Relaxed structures from a DFT study of these cases:
- a 3-atom Cu cluster on bare CoSi2(111), ending in a Si-Co-Si trilayer
- a 4-atom Cu cluster on bare CoSi2(111), ending in a Si-Co-Si trilayer
- a 5-atom Cu cluster on bare CoSi2(111), ending in a Si-Co-Si trilayer
- a 6-atom Cu cluster on bare CoSi2(111), ending in a Si-Co-Si trilayer

They can include metastable forms and reference structures, such as a clean host or a free molecule. Learned potentials proposed many of the starting structures, and made any amorphous part.

A slab (Co27Cu3Si54), relaxed in r2SCAN+rVV10 with the first 27 atoms held:
84
Lattice="11.2586 0 0 -5.6293 9.7502 0 0 0 26.1" pbc="T T F"
Si 0 0 2
Si 3.753 0 2
Si 7.506 0 2
Si -1.876 3.25 2
Si 1.876 3.25 2
Si 5.629 3.25 2
Si -3.753 6.5 2
Si 0 6.5 2
Si 3.753 6.5 2
Co 0 2.167 2.766
Co 3.753 2.167 2.766
Co 7.506 2.167 2.766
Co -1.876 5.417 2.766
Co 1.876 5.417 2.766
Co 5.629 5.417 2.766
Co -3.753 8.667 2.766
Co 0 8.667 2.766
Co 3.753 8.667 2.766
Si 1.876 1.083 3.532
Si 5.629 1.083 3.532
Si 9.382 1.083 3.532
Si 0 4.333 3.532
Si 3.753 4.333 3.532
Si 7.506 4.333 3.532
Si -1.876 7.584 3.532
Si 1.876 7.584 3.532
Si 5.629 7.584 3.532
Si -0.012 2.16 5.027
Si 3.753 2.17 5.032
Si 7.517 2.16 5.027
Si -1.877 5.399 5.038
Si 1.879 5.415 5.032
Si 5.626 5.415 5.032
Si -3.768 8.675 5.038
Si 0.014 8.675 5.037
Si 3.753 8.68 5.028
Co 1.862 1.093 5.849
Co 5.643 1.093 5.849
Co 0.002 4.316 5.849
Co 7.504 4.316 5.85
Co -1.877 7.583 5.836
Co 1.892 7.591 5.849
Co 5.614 7.591 5.85
Co 9.383 1.083 5.863
Co 3.752 4.333 5.864
Si 3.753 0.013 6.596
Si 0.011 6.493 6.595
Si 7.494 6.493 6.597
Si -0.001 0.001 6.677
Si 7.507 0.001 6.676
Si -1.876 3.249 6.677
Si 1.879 3.252 6.677
Si 5.626 3.252 6.676
Si 3.752 6.496 6.676
Si 1.866 1.099 8.141
Si 5.64 1.098 8.14
Si 0.008 4.317 8.141
Si 7.497 4.317 8.142
Si -1.878 7.583 8.127
Si 1.895 7.585 8.14
Si 5.611 7.584 8.142
Si 9.383 1.084 8.16
Si 3.752 4.333 8.158
Co 3.753 0.018 8.87
Co 0.016 6.491 8.869
Co 7.488 6.49 8.872
Co 1.871 3.247 8.987
Co 5.634 3.246 8.986
Co -1.876 3.259 8.984
Co 3.752 6.506 8.986
Co -5.621 9.746 8.984
Co 1.87 9.746 8.982
Si -0.007 2.162 9.64
Si 3.753 2.167 9.618
Si 7.513 2.163 9.639
Si -1.876 5.4 9.628
Si 1.877 5.416 9.619
Si 5.625 5.414 9.616
Si -3.767 8.675 9.629
Si 0.017 8.676 9.626
Si 3.753 8.675 9.639
Cu -3.093 6.88 11.126
Cu -0.64 6.878 11.124
Cu -1.868 9.004 11.124

A slab (Co27Cu3Si54), relaxed in RPBE with the first 27 atoms held:
84
Lattice="11.2586 0 0 -5.6293 9.7502 0 0 0 26.1" pbc="T T F"
Si 0 0 2
Si 3.753 0 2
Si 7.506 0 2
Si -1.876 3.25 2
Si 1.876 3.25 2
Si 5.629 3.25 2
Si -3.753 6.5 2
Si 0 6.5 2
Si 3.753 6.5 2
Co 0 2.167 2.766
Co 3.753 2.167 2.766
Co 7.506 2.167 2.766
Co -1.876 5.417 2.766
Co 1.876 5.417 2.766
Co 5.629 5.417 2.766
Co -3.753 8.667 2.766
Co 0 8.667 2.766
Co 3.753 8.667 2.766
Si 1.876 1.083 3.532
Si 5.629 1.083 3.532
Si 9.382 1.083 3.532
Si 0 4.333 3.532
Si 3.753 4.333 3.532
Si 7.506 4.333 3.532
Si -1.876 7.584 3.532
Si 1.876 7.584 3.532
Si 5.629 7.584 3.532
Si 0.001 2.165 5.058
Si 3.751 2.165 5.058
Si 7.506 2.168 5.065
Si -1.886 5.418 5.054
Si 1.876 5.418 5.052
Si 5.639 5.418 5.054
Si -3.753 8.666 5.069
Si 0.005 8.666 5.065
Si 3.748 8.666 5.065
Co 1.876 1.086 5.944
Co 5.623 1.084 5.934
Co 9.388 1.084 5.934
Co -0.008 4.34 5.9
Co 3.761 4.34 5.9
Co 7.506 4.335 5.943
Co -1.871 7.579 5.927
Co 5.623 7.579 5.927
Co 1.876 7.571 5.954
Si 1.876 3.255 6.744
Si 7.506 0 6.77
Si 5.636 3.244 6.779
Si 9.375 3.244 6.779
Si -3.753 6.507 6.788
Si -0.004 6.506 6.794
Si 3.757 6.506 6.794
Si -1.879 9.743 6.784
Si 5.631 9.743 6.784
Si 0.002 4.329 8.159
Si 3.751 4.329 8.159
Si 1.876 1.116 8.28
Si 5.634 1.091 8.271
Si 9.378 1.091 8.271
Si 7.506 4.326 8.283
Si -1.864 7.575 8.264
Si 1.876 7.567 8.292
Si 5.617 7.575 8.264
Co 1.876 3.342 9.134
Co -3.753 6.522 9.14
Co -1.882 9.734 9.134
Co 1.876 9.744 9.111
Co 5.635 9.734 9.134
Co -1.838 3.269 9.161
Co 5.59 3.269 9.161
Co -0.024 6.454 9.198
Co 3.777 6.454 9.198
Si 7.506 2.164 9.781
Si -3.753 8.661 9.807
Si 0.003 8.666 9.801
Si 3.75 8.666 9.801
Si -0.035 2.06 9.893
Si 3.788 2.06 9.893
Si -1.983 5.453 9.885
Si 5.736 5.453 9.884
Si 1.876 5.588 9.975
Cu -0.034 4.328 10.681
Cu 3.787 4.328 10.68
Cu 1.876 2.619 11.397

A slab (Co27Cu4Si54), relaxed in r2SCAN+rVV10 with the first 27 atoms held:
85
Lattice="11.2586 0 0 -5.6293 9.7502 0 0 0 26.1" pbc="T T F"
Si 0 0 2
Si 3.753 0 2
Si 7.506 0 2
Si -1.876 3.25 2
Si 1.876 3.25 2
Si 5.629 3.25 2
Si -3.753 6.5 2
Si 0 6.5 2
Si 3.753 6.5 2
Co 0 2.167 2.766
Co 3.753 2.167 2.766
Co 7.506 2.167 2.766
Co -1.876 5.417 2.766
Co 1.876 5.417 2.766
Co 5.629 5.417 2.766
Co -3.753 8.667 2.766
Co 0 8.667 2.766
Co 3.753 8.667 2.766
Si 1.876 1.083 3.532
Si 5.629 1.083 3.532
Si 9.382 1.083 3.532
Si 0 4.333 3.532
Si 3.753 4.333 3.532
Si 7.506 4.333 3.532
Si -1.876 7.584 3.532
Si 1.876 7.584 3.532
Si 5.629 7.584 3.532
Si -0.006 2.171 5.044
Si 3.756 2.163 5.045
Si 7.503 2.16 5.041
Si -1.877 5.418 5.041
Si 1.872 5.415 5.031
Si 5.623 5.412 5.044
Si -3.751 8.664 5.045
Si -0.009 8.674 5.03
Si 3.747 8.671 5.035
Co 1.872 1.085 5.839
Co 3.743 4.331 5.847
Co 7.497 4.329 5.835
Co 1.861 7.591 5.804
Co 5.619 7.586 5.841
Co 5.629 1.08 5.858
Co 9.376 1.081 5.86
Co -0.001 4.34 5.856
Co -1.871 7.589 5.851
Si -0.001 0.006 6.624
Si 3.743 0.006 6.645
Si 1.868 3.248 6.644
Si 5.619 3.253 6.63
Si 9.374 3.256 6.625
Si 3.739 6.498 6.61
Si 7.503 6.5 6.61
Si 7.498 0.009 6.652
Si -0.014 6.5 6.65
Si 1.856 7.589 8.001
Si 1.874 1.086 8.128
Si -0.004 4.349 8.148
Si 3.732 4.348 8.139
Si 7.5 4.337 8.122
Si -1.865 7.58 8.144
Si 5.603 7.575 8.118
Si 5.635 1.08 8.153
Si 9.362 1.082 8.152
Co 5.618 3.271 8.929
Co 9.369 3.255 8.918
Co 3.681 6.519 8.924
Co 7.502 6.493 8.906
Co -5.621 9.741 8.926
Co 3.741 0.006 8.951
Co 1.873 3.236 8.951
Co 0.03 6.526 8.991
Co 1.87 9.704 8.99
Si -0.017 2.17 9.565
Si 3.751 2.169 9.576
Si 7.491 2.164 9.565
Si -1.874 5.423 9.563
Si 5.598 5.423 9.608
Si -3.735 8.671 9.589
Si 1.842 5.321 9.669
Si -0.081 8.711 9.679
Si 3.806 8.738 9.662
Cu 1.878 7.566 10.394
Cu 6.718 7.005 11.106
Cu 4.316 6.928 11.173
Cu 5.542 7.598 12.998

A slab (Co27Cu4Si54), relaxed in r2SCAN+rVV10 with the first 27 atoms held:
85
Lattice="11.2586 0 0 -5.6293 9.7502 0 0 0 26.1" pbc="T T F"
Si 0 0 2
Si 3.753 0 2
Si 7.506 0 2
Si -1.876 3.25 2
Si 1.876 3.25 2
Si 5.629 3.25 2
Si -3.753 6.5 2
Si 0 6.5 2
Si 3.753 6.5 2
Co 0 2.167 2.766
Co 3.753 2.167 2.766
Co 7.506 2.167 2.766
Co -1.876 5.417 2.766
Co 1.876 5.417 2.766
Co 5.629 5.417 2.766
Co -3.753 8.667 2.766
Co 0 8.667 2.766
Co 3.753 8.667 2.766
Si 1.876 1.083 3.532
Si 5.629 1.083 3.532
Si 9.382 1.083 3.532
Si 0 4.333 3.532
Si 3.753 4.333 3.532
Si 7.506 4.333 3.532
Si -1.876 7.584 3.532
Si 1.876 7.584 3.532
Si 5.629 7.584 3.532
Si 0.013 2.166 5.041
Si 3.742 2.159 5.027
Si 7.502 2.174 5.044
Si -1.88 5.414 5.047
Si 1.873 5.405 5.037
Si 5.631 5.418 5.032
Si -3.756 8.68 5.045
Si -0.01 8.677 5.047
Si 3.763 8.671 5.046
Co 5.609 1.098 5.849
Co 9.393 1.094 5.838
Co 3.749 4.319 5.807
Co -1.888 7.592 5.839
Co 1.872 7.582 5.839
Co 1.877 1.091 5.867
Co 0.001 4.324 5.855
Co 7.496 4.34 5.863
Co 5.634 7.586 5.851
Si 7.498 0.016 6.559
Si 11.254 0.003 6.633
Si 9.371 3.258 6.636
Si -3.754 6.508 6.65
Si -0.018 6.501 6.594
Si 3.754 6.5 6.586
Si 3.747 0.002 6.655
Si 1.865 3.251 6.655
Si 5.629 3.253 6.65
Si 3.757 4.317 8.006
Si 5.607 1.121 8.143
Si 9.385 1.099 8.13
Si -0.002 4.321 8.145
Si -1.893 7.594 8.127
Si 1.886 7.575 8.126
Si 5.627 7.574 8.142
Si 1.877 1.1 8.161
Si 7.484 4.339 8.155
Co 7.497 0.024 8.834
Co 9.376 3.255 8.946
Co 3.763 6.44 8.887
Co -0.031 6.503 8.891
Co 5.615 9.748 8.937
Co 1.906 3.282 9.002
Co 5.582 3.276 9
Co -3.746 6.524 8.97
Co -1.874 9.745 8.975
Si -0.005 2.169 9.573
Si 7.488 2.177 9.551
Si -1.897 5.42 9.565
Si 1.79 5.439 9.647
Si -3.766 8.688 9.586
Si -0.015 8.698 9.598
Si 3.753 8.667 9.583
Si 3.74 2.098 9.681
Si 5.711 5.459 9.661
Cu 3.758 4.373 10.402
Cu 3.076 6.881 11.138
Cu 0.62 6.953 11.149
Cu 1.902 9.017 11.099

A slab (Co27Cu4Si54), relaxed in r2SCAN+rVV10 with the first 27 atoms held:
85
Lattice="11.2586 0 0 -5.6293 9.7502 0 0 0 26.1" pbc="T T F"
Si 0 0 2
Si 3.753 0 2
Si 7.506 0 2
Si -1.876 3.25 2
Si 1.876 3.25 2
Si 5.629 3.25 2
Si -3.753 6.5 2
Si 0 6.5 2
Si 3.753 6.5 2
Co 0 2.167 2.766
Co 3.753 2.167 2.766
Co 7.506 2.167 2.766
Co -1.876 5.417 2.766
Co 1.876 5.417 2.766
Co 5.629 5.417 2.766
Co -3.753 8.667 2.766
Co 0 8.667 2.766
Co 3.753 8.667 2.766
Si 1.876 1.083 3.532
Si 5.629 1.083 3.532
Si 9.382 1.083 3.532
Si 0 4.333 3.532
Si 3.753 4.333 3.532
Si 7.506 4.333 3.532
Si -1.876 7.584 3.532
Si 1.876 7.584 3.532
Si 5.629 7.584 3.532
Si -0.022 2.178 5.04
Si 3.768 2.178 5.04
Si 7.502 2.165 5.042
Si -1.876 5.416 5.044
Si 1.873 5.419 5.045
Si 5.621 5.416 5.044
Si -3.757 8.668 5.044
Si 0.002 8.669 5.039
Si 3.744 8.669 5.039
Co 1.87 1.108 5.795
Co 7.5 4.331 5.834
Co -1.881 7.586 5.843
Co 5.622 7.584 5.843
Co 5.634 1.085 5.852
Co 9.367 1.086 5.853
Co -0.006 4.335 5.861
Co 3.748 4.336 5.861
Co 1.87 7.589 5.855
Si 3.747 0.009 6.591
Si 11.248 0.008 6.59
Si 1.868 3.269 6.647
Si 5.626 3.253 6.648
Si 9.369 3.254 6.647
Si -0.005 6.507 6.636
Si 3.74 6.507 6.637
Si 7.498 6.496 6.622
Si 7.497 0.002 6.657
Si 1.866 1.099 8.008
Si 7.497 4.329 8.124
Si -1.873 7.595 8.126
Si 5.605 7.595 8.126
Si 5.618 1.073 8.15
Si 9.374 1.072 8.15
Si 0 4.337 8.155
Si 3.734 4.337 8.154
Si 1.867 7.588 8.153
Co 0.051 0.046 8.89
Co 3.681 0.048 8.892
Co -0.015 6.515 8.937
Co 3.746 6.515 8.939
Co 7.494 6.488 8.924
Co 1.867 3.206 8.99
Co 5.633 3.254 8.955
Co 9.356 3.252 8.955
Co 1.865 9.74 8.968
Si -0.083 2.236 9.643
Si 3.812 2.238 9.644
Si 7.491 2.165 9.591
Si -1.891 5.421 9.567
Si 1.863 5.418 9.571
Si 5.615 5.419 9.572
Si -3.766 8.578 9.588
Si -0.051 8.688 9.653
Si 3.778 8.69 9.651
Cu 1.863 1.183 10.534
Cu -1.989 9.315 11.171
Cu 5.715 9.316 11.17
Cu 1.864 0.156 12.666

A slab (Co27Cu4Si54), relaxed in r2SCAN+rVV10 with the first 27 atoms held:
85
Lattice="11.2586 0 0 -5.6293 9.7502 0 0 0 26.1" pbc="T T F"
Si 0 0 2
Si 3.753 0 2
Si 7.506 0 2
Si -1.876 3.25 2
Si 1.876 3.25 2
Si 5.629 3.25 2
Si -3.753 6.5 2
Si 0 6.5 2
Si 3.753 6.5 2
Co 0 2.167 2.766
Co 3.753 2.167 2.766
Co 7.506 2.167 2.766
Co -1.876 5.417 2.766
Co 1.876 5.417 2.766
Co 5.629 5.417 2.766
Co -3.753 8.667 2.766
Co 0 8.667 2.766
Co 3.753 8.667 2.766
Si 1.876 1.083 3.532
Si 5.629 1.083 3.532
Si 9.382 1.083 3.532
Si 0 4.333 3.532
Si 3.753 4.333 3.532
Si 7.506 4.333 3.532
Si -1.876 7.584 3.532
Si 1.876 7.584 3.532
Si 5.629 7.584 3.532
Si 0.005 2.168 5.034
Si 3.75 2.168 5.034
Si 7.507 2.158 5.026
Si -1.874 5.415 5.017
Si 1.878 5.412 5.034
Si 5.63 5.415 5.017
Si -3.752 8.667 5.017
Si 0.008 8.67 5.026
Si 3.748 8.669 5.026
Co 7.507 4.329 5.837
Co -1.872 7.584 5.837
Co 5.628 7.584 5.838
Co 1.877 1.072 5.873
Co 5.625 1.086 5.863
Co 9.389 1.086 5.864
Co -0.007 4.338 5.873
Co 3.763 4.338 5.873
Co 1.878 7.576 5.864
Si -3.752 6.499 6.636
Si -0.002 0.006 6.685
Si 3.757 0.006 6.685
Si 7.506 -0.001 6.668
Si -1.871 3.243 6.684
Si 1.878 3.249 6.656
Si 5.626 3.243 6.684
Si 0.008 6.499 6.684
Si 3.747 6.499 6.684
Si 7.508 4.357 8.048
Si -1.896 7.569 8.049
Si 5.653 7.57 8.049
Si 1.878 1.071 8.171
Si 5.622 1.087 8.154
Si 9.394 1.087 8.155
Si -0.007 4.338 8.171
Si 3.764 4.338 8.17
Si 1.879 7.572 8.154
Co 1.879 3.248 8.947
Co 5.663 3.256 9.021
Co 9.353 3.256 9.021
Co -3.751 6.499 8.999
Co -0.02 6.522 9.021
Co 3.777 6.522 9.021
Co -1.865 9.718 9.021
Co 1.879 9.749 8.967
Co 5.622 9.718 9.021
Si 0.002 2.166 9.591
Si 3.755 2.166 9.591
Si 1.878 5.415 9.591
Si 7.507 2.049 9.672
Si 0.103 8.724 9.672
Si 3.654 8.723 9.672
Si -1.78 5.361 9.778
Si 5.536 5.36 9.777
Si -3.751 8.775 9.777
Cu 7.508 4.228 10.439
Cu -1.783 7.635 10.439
Cu 5.541 7.634 10.439
Cu -3.749 6.499 11.318

A slab (Co27Cu4Si54), relaxed in r2SCAN+rVV10 with the first 27 atoms held:
85
Lattice="11.2586 0 0 -5.6293 9.7502 0 0 0 26.1" pbc="T T F"
Si 0 0 2
Si 3.753 0 2
Si 7.506 0 2
Si -1.876 3.25 2
Si 1.876 3.25 2
Si 5.629 3.25 2
Si -3.753 6.5 2
Si 0 6.5 2
Si 3.753 6.5 2
Co 0 2.167 2.766
Co 3.753 2.167 2.766
Co 7.506 2.167 2.766
Co -1.876 5.417 2.766
Co 1.876 5.417 2.766
Co 5.629 5.417 2.766
Co -3.753 8.667 2.766
Co 0 8.667 2.766
Co 3.753 8.667 2.766
Si 1.876 1.083 3.532
Si 5.629 1.083 3.532
Si 9.382 1.083 3.532
Si 0 4.333 3.532
Si 3.753 4.333 3.532
Si 7.506 4.333 3.532
Si -1.876 7.584 3.532
Si 1.876 7.584 3.532
Si 5.629 7.584 3.532
Si -0.001 2.168 5.038
Si 3.761 2.158 5.035
Si 7.505 2.155 5.036
Si -1.871 5.417 5.037
Si 1.876 5.412 5.024
Si 5.626 5.407 5.043
Si -3.742 8.662 5.039
Si -0.006 8.673 5.02
Si 3.748 8.668 5.031
Co 1.881 1.081 5.848
Co 7.504 4.322 5.843
Co 1.863 7.587 5.814
Co 5.628 7.584 5.848
Co 5.633 1.075 5.866
Co 9.381 1.077 5.868
Co 0.007 4.335 5.866
Co 3.749 4.323 5.853
Co -1.864 7.587 5.86
Si 0.009 0.003 6.65
Si -3.744 6.493 6.633
Si 3.747 6.491 6.63
Si 3.752 0.001 6.685
Si 7.505 0.005 6.683
Si 1.877 3.24 6.681
Si 5.628 3.247 6.659
Si -1.874 3.251 6.66
Si -0.007 6.494 6.682
Si 1.867 7.581 8.018
Si 1.886 1.081 8.145
Si 7.512 4.329 8.141
Si 5.616 7.569 8.133
Si 5.642 1.074 8.168
Si 9.373 1.078 8.17
Si 0.008 4.341 8.166
Si 3.743 4.336 8.153
Si -1.853 7.578 8.159
Co -3.742 6.485 8.927
Co 3.695 6.508 8.937
Co 3.752 0.002 8.993
Co 1.885 3.227 8.99
Co 9.382 3.248 8.955
Co 5.631 3.262 8.958
Co 0.042 6.522 9.021
Co -5.61 9.734 8.95
Co 1.878 9.697 9.018
Si -0.002 2.161 9.613
Si 3.765 2.161 9.627
Si 7.506 2.155 9.61
Si -1.858 5.415 9.602
Si 5.613 5.414 9.645
Si -3.718 8.662 9.63
Si 1.856 5.31 9.713
Si -0.071 8.705 9.726
Si 3.819 8.726 9.691
Cu 1.892 7.558 10.42
Cu 6.719 6.999 11.129
Cu 4.314 6.915 11.198
Cu 5.538 7.683 12.991

A slab (Co27Cu4Si54), relaxed in RPBE with the first 27 atoms held:
85
Lattice="11.2586 0 0 -5.6293 9.7502 0 0 0 26.1" pbc="T T F"
Si 0 0 2
Si 3.753 0 2
Si 7.506 0 2
Si -1.876 3.25 2
Si 1.876 3.25 2
Si 5.629 3.25 2
Si -3.753 6.5 2
Si 0 6.5 2
Si 3.753 6.5 2
Co 0 2.167 2.766
Co 3.753 2.167 2.766
Co 7.506 2.167 2.766
Co -1.876 5.417 2.766
Co 1.876 5.417 2.766
Co 5.629 5.417 2.766
Co -3.753 8.667 2.766
Co 0 8.667 2.766
Co 3.753 8.667 2.766
Si 1.876 1.083 3.532
Si 5.629 1.083 3.532
Si 9.382 1.083 3.532
Si 0 4.333 3.532
Si 3.753 4.333 3.532
Si 7.506 4.333 3.532
Si -1.876 7.584 3.532
Si 1.876 7.584 3.532
Si 5.629 7.584 3.532
Si 0.007 2.171 5.061
Si 3.746 2.171 5.061
Si 7.506 2.162 5.06
Si -1.873 5.415 5.053
Si 1.876 5.409 5.061
Si 5.626 5.415 5.053
Si -3.753 8.67 5.053
Si 0.004 8.669 5.061
Si 3.749 8.669 5.06
Co 1.876 1.076 5.946
Co 5.62 1.089 5.929
Co 9.392 1.089 5.929
Co -0.006 4.337 5.946
Co 3.759 4.337 5.946
Co 7.506 4.333 5.917
Co -1.876 7.584 5.917
Co 1.876 7.572 5.929
Co 5.628 7.584 5.917
Si -3.753 6.5 6.749
Si -0.001 0.005 6.784
Si 3.754 0.005 6.784
Si 7.506 0 6.751
Si -1.873 3.247 6.784
Si 1.876 3.25 6.775
Si 5.625 3.247 6.784
Si 0.004 6.498 6.784
Si 3.748 6.498 6.784
Si 7.506 4.362 8.181
Si -1.901 7.569 8.181
Si 5.654 7.569 8.181
Si 1.876 1.075 8.281
Si 5.613 1.093 8.258
Si 9.398 1.093 8.258
Si -0.007 4.338 8.281
Si 3.76 4.338 8.281
Si 1.876 7.565 8.258
Co 7.506 0 9.082
Co 1.876 3.25 9.122
Co 5.663 3.257 9.175
Co 9.349 3.257 9.175
Co -3.753 6.5 9.209
Co -0.023 6.526 9.175
Co 3.776 6.526 9.175
Co -1.866 9.718 9.175
Co 5.619 9.718 9.175
Si 7.506 2.038 9.833
Si 0.001 2.167 9.781
Si 3.752 2.167 9.781
Si 1.876 5.415 9.781
Si 0.111 8.731 9.833
Si 3.642 8.731 9.834
Si -1.77 5.355 9.961
Si 5.522 5.355 9.961
Si -3.753 8.79 9.961
Cu 7.506 4.2 10.695
Cu -1.761 7.65 10.695
Cu 5.514 7.65 10.695
Cu -3.753 6.5 11.609

A slab (Co27Cu4Si54), relaxed in RPBE with the first 27 atoms held:
85
Lattice="11.2586 0 0 -5.6293 9.7502 0 0 0 26.1" pbc="T T F"
Si 0 0 2
Si 3.753 0 2
Si 7.506 0 2
Si -1.876 3.25 2
Si 1.876 3.25 2
Si 5.629 3.25 2
Si -3.753 6.5 2
Si 0 6.5 2
Si 3.753 6.5 2
Co 0 2.167 2.766
Co 3.753 2.167 2.766
Co 7.506 2.167 2.766
Co -1.876 5.417 2.766
Co 1.876 5.417 2.766
Co 5.629 5.417 2.766
Co -3.753 8.667 2.766
Co 0 8.667 2.766
Co 3.753 8.667 2.766
Si 1.876 1.083 3.532
Si 5.629 1.083 3.532
Si 9.382 1.083 3.532
Si 0 4.333 3.532
Si 3.753 4.333 3.532
Si 7.506 4.333 3.532
Si -1.876 7.584 3.532
Si 1.876 7.584 3.532
Si 5.629 7.584 3.532
Si -0.003 2.168 5.067
Si 3.759 2.165 5.063
Si 7.504 2.162 5.062
Si -1.875 5.418 5.066
Si 1.878 5.413 5.056
Si 5.627 5.411 5.066
Si -3.751 8.661 5.066
Si -0.007 8.675 5.052
Si 3.754 8.668 5.06
Co 1.879 1.082 5.916
Co 5.631 1.081 5.942
Co 9.38 1.078 5.939
Co 0.006 4.336 5.94
Co 3.749 4.329 5.93
Co 7.504 4.328 5.917
Co -1.869 7.589 5.936
Co 1.868 7.588 5.89
Co 5.627 7.581 5.924
Si 0.006 0 6.775
Si 3.749 0.004 6.795
Si 7.506 0.007 6.79
Si 1.878 3.243 6.793
Si -1.877 3.251 6.778
Si 5.628 3.255 6.785
Si -3.749 6.496 6.766
Si -0.006 6.497 6.787
Si 3.751 6.494 6.762
Si 1.874 7.583 8.146
Si 1.876 1.084 8.252
Si 5.639 1.084 8.285
Si 9.373 1.079 8.28
Si 0.005 4.343 8.279
Si 3.744 4.345 8.271
Si 7.51 4.332 8.251
Si -1.863 7.58 8.277
Si 5.615 7.571 8.253
Co 3.737 0.01 9.149
Co 1.881 3.225 9.149
Co 9.38 3.248 9.123
Co 5.63 3.27 9.136
Co -3.743 6.489 9.114
Co 3.694 6.517 9.139
Co -5.608 9.741 9.124
Co 0.041 6.529 9.176
Co 1.876 9.698 9.18
Si -0.009 2.165 9.825
Si 3.766 2.168 9.83
Si 7.505 2.158 9.809
Si -1.852 5.411 9.798
Si -3.73 8.667 9.848
Si 1.845 5.3 9.908
Si 5.616 5.418 9.856
Si -0.09 8.72 9.906
Si 3.831 8.744 9.907
Cu 1.872 7.568 10.666
Cu 6.803 6.956 11.428
Cu 4.338 6.923 11.49
Cu 5.613 7.472 13.424

A slab (Co27Cu5Si54), relaxed in r2SCAN+rVV10 with the first 27 atoms held:
86
Lattice="11.2586 0 0 -5.6293 9.7502 0 0 0 26.1" pbc="T T F"
Si 0 0 2
Si 3.753 0 2
Si 7.506 0 2
Si -1.876 3.25 2
Si 1.876 3.25 2
Si 5.629 3.25 2
Si -3.753 6.5 2
Si 0 6.5 2
Si 3.753 6.5 2
Co 0 2.167 2.766
Co 3.753 2.167 2.766
Co 7.506 2.167 2.766
Co -1.876 5.417 2.766
Co 1.876 5.417 2.766
Co 5.629 5.417 2.766
Co -3.753 8.667 2.766
Co 0 8.667 2.766
Co 3.753 8.667 2.766
Si 1.876 1.083 3.532
Si 5.629 1.083 3.532
Si 9.382 1.083 3.532
Si 0 4.333 3.532
Si 3.753 4.333 3.532
Si 7.506 4.333 3.532
Si -1.876 7.584 3.532
Si 1.876 7.584 3.532
Si 5.629 7.584 3.532
Si 0.006 2.159 5.028
Si 3.75 2.162 5.048
Si 7.503 2.171 5.037
Si -1.877 5.415 5.029
Si 1.881 5.423 5.034
Si 5.633 5.418 5.049
Si -3.76 8.677 5.033
Si 0 8.671 5.033
Si 3.753 8.658 5.038
Co 9.379 1.079 5.82
Co 0.005 4.328 5.822
Co -1.889 7.589 5.821
Co 1.866 1.086 5.879
Co 5.632 1.083 5.874
Co 3.745 4.336 5.855
Co 7.51 4.338 5.874
Co 1.869 7.589 5.864
Co 5.633 7.591 5.864
Si 3.746 0.013 6.643
Si 9.38 3.248 6.619
Si 5.618 3.258 6.642
Si -0.011 6.503 6.604
Si 3.749 6.506 6.643
Si 7.497 0.001 6.654
Si 11.252 -0.001 6.667
Si 1.88 3.253 6.657
Si 7.489 6.504 6.658
Si 9.379 1.089 8.028
Si -0.001 4.338 8.032
Si -1.875 7.594 8.028
Si 3.747 4.329 8.147
Si 1.855 7.582 8.149
Si 1.87 1.084 8.169
Si 5.629 1.079 8.17
Si 7.519 4.328 8.158
Si 5.637 7.597 8.157
Co -0.076 6.463 8.925
Co 7.539 0.02 8.999
Co 11.21 0.011 9.027
Co -1.805 3.21 8.963
Co 1.851 3.288 9.01
Co 5.625 3.265 8.963
Co -3.741 6.527 9.012
Co 3.756 6.503 8.955
Co -1.883 9.728 8.98
Si 3.744 2.175 9.556
Si 5.613 5.433 9.561
Si 3.738 8.588 9.635
Si -3.825 8.717 9.634
Si 0.049 8.735 9.637
Si 0.113 2.099 9.715
Si 7.417 2.186 9.672
Si -1.983 5.377 9.673
Si 1.961 5.464 9.669
Cu 9.366 1.061 10.425
Cu -1.88 7.618 10.423
Cu 0.023 4.351 10.454
Cu 0.509 6.823 11.123
Cu 8.934 3.444 11.187

A slab (Co27Cu5Si54), relaxed in r2SCAN+rVV10 with the first 27 atoms held:
86
Lattice="11.2586 0 0 -5.6293 9.7502 0 0 0 26.1" pbc="T T F"
Si 0 0 2
Si 3.753 0 2
Si 7.506 0 2
Si -1.876 3.25 2
Si 1.876 3.25 2
Si 5.629 3.25 2
Si -3.753 6.5 2
Si 0 6.5 2
Si 3.753 6.5 2
Co 0 2.167 2.766
Co 3.753 2.167 2.766
Co 7.506 2.167 2.766
Co -1.876 5.417 2.766
Co 1.876 5.417 2.766
Co 5.629 5.417 2.766
Co -3.753 8.667 2.766
Co 0 8.667 2.766
Co 3.753 8.667 2.766
Si 1.876 1.083 3.532
Si 5.629 1.083 3.532
Si 9.382 1.083 3.532
Si 0 4.333 3.532
Si 3.753 4.333 3.532
Si 7.506 4.333 3.532
Si -1.876 7.584 3.532
Si 1.876 7.584 3.532
Si 5.629 7.584 3.532
Si -0.002 2.152 5.03
Si 3.749 2.164 5.047
Si 7.499 2.162 5.031
Si -1.879 5.417 5.044
Si 1.883 5.429 5.04
Si 5.625 5.421 5.047
Si -3.755 8.678 5.044
Si 0.004 8.674 5.039
Si 3.749 8.664 5.03
Co 9.373 1.074 5.818
Co 0.007 4.322 5.812
Co -1.88 7.589 5.84
Co 5.622 7.598 5.848
Co 1.863 1.091 5.875
Co 5.63 1.087 5.867
Co 3.744 4.337 5.852
Co 7.5 4.329 5.852
Co 1.879 7.598 5.858
Si 3.746 0.008 6.636
Si 9.375 3.248 6.599
Si 5.614 3.255 6.648
Si 0 6.505 6.594
Si 3.749 6.506 6.65
Si 7.492 6.508 6.618
Si 7.489 0.003 6.663
Si 11.252 0.003 6.666
Si 1.881 3.254 6.66
Si 9.363 1.092 8.023
Si -0.019 4.324 8.034
Si 3.743 4.335 8.142
Si 7.503 4.316 8.135
Si -1.869 7.596 8.123
Si 5.621 7.61 8.141
Si 1.858 1.097 8.169
Si 5.635 1.078 8.168
Si 1.866 7.609 8.153
Co 3.744 0.002 8.937
Co -1.828 3.225 8.927
Co 0.004 6.445 8.89
Co 7.492 6.51 8.918
Co 7.52 0.03 9.007
Co 11.205 0.02 9.017
Co 1.842 3.295 9.015
Co 5.615 3.264 8.96
Co 3.763 6.513 8.96
Si 3.741 2.176 9.575
Si -1.953 5.445 9.568
Si 5.619 5.434 9.568
Si 1.964 5.476 9.618
Si -0.02 8.644 9.631
Si -3.773 8.674 9.559
Si 0.094 2.125 9.724
Si 7.428 2.232 9.706
Si 3.728 8.591 9.674
Cu 9.357 1.086 10.415
Cu 0.114 4.363 10.564
Cu 9.14 3.553 11.228
Cu -0.502 6.686 11.164
Cu -0.779 4.861 12.7
